Relaxed surfaces of Hf3N6Li5 (P31m)

Miller indices refer to the conventional cell with roughly a = 5.6 Å, c = 5.5 Å. A slab's termination, or an adsorbate's site, needn't be the most stable one. Unless it was free, the lattice is the bulk crystal's, which may come from another functional.

A (0001) slab (6 Hf, 10 Li and 12 N atoms), relaxed in r2SCAN with the first 11 atoms held:
28
Lattice="5.618 0 0 -2.809 4.8653 0 0 0 24.6803" pbc="T T F"
N 0 0 10.701
N 2.809 1.622 10.81
N 0 3.244 10.81
Li 3.957 0 11.793
Li 0.83 1.438 11.793
Li -1.979 3.427 11.793
Li 2.809 1.622 12.887
Li 0 3.244 12.887
N 3.681 0 13.817
N 0.968 1.677 13.817
N -1.841 3.188 13.817
Li 2.809 1.622 7.477
Li 0 3.244 7.477
N 3.669 0 8.444
N 0.974 1.688 8.444
N -1.835 3.178 8.444
Hf 1.855 0 9.556
Hf -0.927 1.606 9.556
Hf 1.882 3.259 9.556
Hf 1.849 0 14.941
Hf -0.924 1.601 14.941
Hf 1.885 3.264 14.941
N 0 0 16.172
N 2.809 1.622 16.185
N 0 3.244 16.185
Li 3.726 0 17.053
Li 0.946 1.639 17.053
Li -1.863 3.227 17.053
